Relaxed surfaces of IrRhCu2 (P4/nmm)

Miller indices refer to the conventional cell with roughly a = 2.7 Å, c = 14.2 Å. A slab's termination, or an adsorbate's site, needn't be the most stable one. Unless it was free, the lattice is the bulk crystal's, which may come from another functional.

A (001) slab (4 Cu, 2 Ir and 2 Rh atoms), relaxed in RPBE with the first 4 atoms held:
8
Lattice="2.7355 0 0 0 2.7355 0 0 0 27.1038" pbc="T T F"
Cu 0.684 0.684 5.949
Cu 2.052 2.052 7.577
Cu 0.684 0.684 9.273
Rh 2.052 2.052 11.116
Ir 0.684 0.684 13.01
Ir 2.052 2.052 14.951
Rh 0.684 0.684 16.846
Cu 2.052 2.052 18.633

A (001) slab with O added as an adsorbate (20 Cu, 10 Ir, 1 O and 10 Rh atoms), relaxed in RPBE with the first 20 atoms held:
41
Lattice="2.7355 5.4709 0 -5.4709 2.7355 0 0 0 27.1038" pbc="T T F"
Cu -3.419 2.052 5.972
Cu -0.684 2.052 5.972
Cu -3.419 4.787 5.972
Cu -0.684 4.787 5.972
Cu 2.052 4.787 5.972
Rh -4.787 3.419 7.76
Rh -2.052 3.419 7.76
Rh 0.684 3.419 7.76
Rh -2.052 6.155 7.76
Rh 0.684 6.155 7.76
Ir -3.419 2.052 9.656
Ir -0.684 2.052 9.656
Ir -3.419 4.787 9.656
Ir -0.684 4.787 9.656
Ir 2.052 4.787 9.656
Ir -4.787 3.419 11.596
Ir -2.052 3.419 11.596
Ir 0.684 3.419 11.596
Ir -2.052 6.155 11.596
Ir 0.684 6.155 11.596
Rh -3.417 2.05 13.489
Rh -0.683 2.054 13.489
Rh -3.42 4.785 13.489
Rh -0.686 4.788 13.489
Rh 2.052 4.787 13.495
Cu -4.772 3.422 15.329
Cu -2.052 3.419 15.338
Cu 0.669 3.416 15.329
Cu -2.049 6.14 15.329
Cu 0.681 6.17 15.329
Cu 2.052 4.787 16.921
Cu -3.404 2.026 17.044
Cu -0.658 2.067 17.044
Cu -3.445 4.772 17.044
Cu -0.699 4.813 17.044
Cu -2.052 3.419 18.634
Cu -4.797 3.422 18.706
Cu 0.694 3.417 18.706
Cu 0.681 6.145 18.706
Cu -2.049 6.165 18.706
O 2.052 4.787 19.38

A (001) slab with O added as an adsorbate (20 Cu, 10 Ir, 1 O and 10 Rh atoms), relaxed in RPBE with the first 20 atoms held:
41
Lattice="2.7355 5.4709 0 -5.4709 2.7355 0 0 0 27.1038" pbc="T T F"
Cu -4.787 3.419 5.949
Cu -2.052 3.419 5.949
Cu 0.684 3.419 5.949
Cu -2.052 6.155 5.949
Cu 0.684 6.155 5.949
Cu -3.419 2.052 7.577
Cu -0.684 2.052 7.577
Cu -3.419 4.787 7.577
Cu -0.684 4.787 7.577
Cu 2.052 4.787 7.577
Cu -4.787 3.419 9.273
Cu -2.052 3.419 9.273
Cu 0.684 3.419 9.273
Cu -2.052 6.155 9.273
Cu 0.684 6.155 9.273
Rh -3.419 2.052 11.116
Rh -0.684 2.052 11.116
Rh -3.419 4.787 11.116
Rh -0.684 4.787 11.116
Rh 2.052 4.787 11.116
Ir -4.787 3.419 13.008
Ir -2.051 3.42 13.01
Ir 0.684 3.42 13.01
Ir -2.051 6.154 13.01
Ir 0.683 6.155 13.01
Ir -3.414 2.048 14.944
Ir -0.69 2.055 14.944
Ir -3.416 4.793 14.944
Ir 2.048 4.781 14.944
Ir -0.684 4.787 14.955
Rh -4.787 3.419 16.77
Rh -2.033 3.399 16.861
Rh 0.704 3.438 16.861
Rh -2.071 6.136 16.861
Rh 0.665 6.175 16.861
Cu -0.684 4.787 18.635
Cu -0.651 2.035 18.691
Cu -3.452 2.069 18.691
Cu -3.436 4.754 18.691
Cu 2.069 4.82 18.691
O -4.787 3.419 19.472

A (001) slab with CO added as an adsorbate (1 C, 20 Cu, 10 Ir, 1 O and 10 Rh atoms), relaxed in RPBE with the first 20 atoms held:
42
Lattice="2.7355 5.4709 0 -5.4709 2.7355 0 0 0 27.1038" pbc="T T F"
Cu -4.787 3.419 5.949
Cu -2.052 3.419 5.949
Cu 0.684 3.419 5.949
Cu -2.052 6.155 5.949
Cu 0.684 6.155 5.949
Cu -3.419 2.052 7.577
Cu -0.684 2.052 7.577
Cu -3.419 4.787 7.577
Cu -0.684 4.787 7.577
Cu 2.052 4.787 7.577
Cu -4.787 3.419 9.273
Cu -2.052 3.419 9.273
Cu 0.684 3.419 9.273
Cu -2.052 6.155 9.273
Cu 0.684 6.155 9.273
Rh -3.419 2.052 11.116
Rh -0.684 2.052 11.116
Rh -3.419 4.787 11.116
Rh -0.684 4.787 11.116
Rh 2.052 4.787 11.116
Ir -4.788 3.417 13.007
Ir -2.05 3.418 13.007
Ir 0.682 3.42 13.007
Ir -2.051 6.157 13.007
Ir 0.684 6.155 13.015
Ir -0.68 2.049 14.953
Ir -3.417 2.055 14.953
Ir -3.419 4.787 14.953
Ir -0.688 4.79 14.953
Ir 2.049 4.783 14.953
Rh -4.773 3.429 16.845
Rh -2.061 3.434 16.845
Rh 0.693 3.405 16.844
Rh -2.066 6.146 16.844
Rh 0.684 6.155 16.839
Cu -3.423 2.027 18.618
Cu -0.709 2.056 18.618
Cu -0.659 4.783 18.618
Cu 2.055 4.812 18.618
Cu -3.42 4.787 18.787
C -3.42 4.796 20.632
O -3.42 4.806 21.786

A (001) slab with CO added as an adsorbate (1 C, 20 Cu, 10 Ir, 1 O and 10 Rh atoms), relaxed in RPBE with the first 20 atoms held:
42
Lattice="2.7355 5.4709 0 -5.4709 2.7355 0 0 0 27.1038" pbc="T T F"
Cu -4.787 3.419 5.949
Cu -2.052 3.419 5.949
Cu 0.684 3.419 5.949
Cu -2.052 6.155 5.949
Cu 0.684 6.155 5.949
Cu -3.419 2.052 7.577
Cu -0.684 2.052 7.577
Cu -3.419 4.787 7.577
Cu -0.684 4.787 7.577
Cu 2.052 4.787 7.577
Cu -4.787 3.419 9.273
Cu -2.052 3.419 9.273
Cu 0.684 3.419 9.273
Cu -2.052 6.155 9.273
Cu 0.684 6.155 9.273
Rh -3.419 2.052 11.116
Rh -0.684 2.052 11.116
Rh -3.419 4.787 11.116
Rh -0.684 4.787 11.116
Rh 2.052 4.787 11.116
Ir -4.787 3.419 13.006
Ir -2.053 3.419 13.012
Ir 0.681 3.421 13.008
Ir -2.049 6.153 13.008
Ir 0.685 6.155 13.012
Ir -0.684 4.787 14.946
Ir -0.688 2.042 14.952
Ir -3.416 2.061 14.952
Ir -3.422 4.785 14.952
Ir 2.054 4.789 14.952
Rh 0.682 3.413 16.811
Rh -2.05 6.161 16.811
Rh -4.787 3.419 16.875
Rh -2.055 3.437 16.859
Rh 0.687 6.137 16.859
Cu -0.695 2.046 18.629
Cu -3.408 2.057 18.629
Cu -0.684 4.787 18.62
Cu 2.05 4.742 18.732
Cu -3.418 4.832 18.732
C -3.419 6.155 20.237
O -3.419 6.155 21.406

A (001) slab with CO added as an adsorbate (1 C, 20 Cu, 10 Ir, 1 O and 10 Rh atoms), relaxed in RPBE with the first 20 atoms held:
42
Lattice="2.7355 5.4709 0 -5.4709 2.7355 0 0 0 27.1038" pbc="T T F"
Cu -3.419 2.052 5.972
Cu -0.684 2.052 5.972
Cu -3.419 4.787 5.972
Cu -0.684 4.787 5.972
Cu 2.052 4.787 5.972
Rh -4.787 3.419 7.76
Rh -2.052 3.419 7.76
Rh 0.684 3.419 7.76
Rh -2.052 6.155 7.76
Rh 0.684 6.155 7.76
Ir -3.419 2.052 9.656
Ir -0.684 2.052 9.656
Ir -3.419 4.787 9.656
Ir -0.684 4.787 9.656
Ir 2.052 4.787 9.656
Ir -4.787 3.419 11.596
Ir -2.052 3.419 11.596
Ir 0.684 3.419 11.596
Ir -2.052 6.155 11.596
Ir 0.684 6.155 11.596
Rh -3.42 2.049 13.49
Rh -0.683 2.054 13.49
Rh -3.417 4.786 13.49
Rh -0.684 4.787 13.491
Rh 2.049 4.787 13.49
Cu -4.787 3.419 15.311
Cu -2.048 3.408 15.327
Cu 0.695 3.423 15.328
Cu -2.062 6.151 15.327
Cu 0.68 6.165 15.328
Cu -0.648 2.022 17.022
Cu -3.455 2.082 17.024
Cu -3.448 4.752 17.023
Cu -0.684 4.787 16.984
Cu 2.082 4.823 17.023
Cu -2.005 3.412 18.614
Cu 0.692 3.467 18.614
Cu -2.059 6.11 18.614
Cu 0.638 6.163 18.614
Cu -4.786 3.417 18.826
C -4.792 3.459 20.692
O -4.797 3.497 21.844
